Relaxed structures: P63/mmc La(0001) on Fm-3m PtIn2(111)

4 cells of La(0001) on 3 of PtIn2(111), with [2-1-10] along [1-21]; the film is strained by +4.3% and +4.3% in the plane and −3.2% along its normal. The learned potential PET-MAD placed the film on the substrate, for up to three pairs of terminations. DFT then relaxed up to 6 Å on each side of the interface, with the rest of the substrate held and the rest of the film rigid, and the same atoms of each slab alone.

The interface (In24La16Pt12), relaxed in r2SCAN+rVV10:
52
Lattice="0 7.8221 0 -6.7742 -3.9111 0 0 0 38.4" pbc="T T F"
In -6.769 -1.303 7.613
In -4.511 2.608 7.613
In -2.253 6.519 7.613
Pt -4.511 0 8.448
Pt -6.769 3.911 8.448
Pt -2.253 3.911 8.448
In -6.769 1.305 9.374
In -2.253 1.305 9.374
In -4.511 5.216 9.374
In -6.771 -3.909 11.214
In -4.513 0.002 11.214
In -2.255 3.913 11.214
Pt -4.516 -2.607 12.13
Pt -2.258 1.304 12.13
Pt 0 5.215 12.13
In -2.258 -1.304 13.052
In -4.516 2.607 13.052
In 0 2.607 13.052
In -4.516 -2.607 14.896
In -2.258 1.304 14.896
In 0 5.215 14.896
Pt -6.745 -1.322 15.805
Pt -2.258 -1.269 15.807
Pt -4.549 2.593 15.807
In -2.258 3.91 16.611
In -4.514 -0.002 16.822
In -6.773 3.91 16.822
In -6.679 -1.375 18.551
In -2.242 -1.192 18.556
In -4.622 2.562 18.555
Pt -2.253 3.904 19.253
Pt -4.517 0 19.753
Pt -6.771 3.91 19.834
In -2.277 1.5 20.268
In -4.325 5.13 20.272
In -0.169 5.099 20.274
La -6.367 -1.566 22.215
La -2.239 -0.811 22.241
La -4.948 2.398 22.222
La -2.252 3.913 22.798
La -3.577 -2.011 25.375
La -6.668 0.209 25.389
La -3.214 1.796 25.376
La -6.752 3.914 25.447
La -5.617 -1.961 28.335
La -2.23 -0.006 28.335
La -5.617 1.95 28.335
La -2.23 3.905 28.335
La -4.501 0.006 31.021
La -1.114 1.962 31.021
La -4.501 3.918 31.021
La -1.114 5.873 31.021

The strained slab of P63/mmc La(0001) alone (La16), relaxed in r2SCAN+rVV10:
16
Lattice="0 7.8221 0 -6.7742 -3.9111 0 0 0 21.6" pbc="T T F"
La -5.544 -1.951 6.493
La -2.157 0.005 6.493
La -5.544 1.96 6.493
La -2.157 3.916 6.493
La -6.664 0.022 9.278
La -3.277 1.978 9.278
La -6.664 3.934 9.278
La -3.277 5.889 9.278
La -5.528 -1.96 12.325
La -2.141 -0.004 12.325
La -5.528 1.951 12.325
La -2.141 3.907 12.325
La -4.412 0.008 15.012
La -1.025 1.964 15.012
La -4.412 3.919 15.012
La -1.025 5.875 15.012
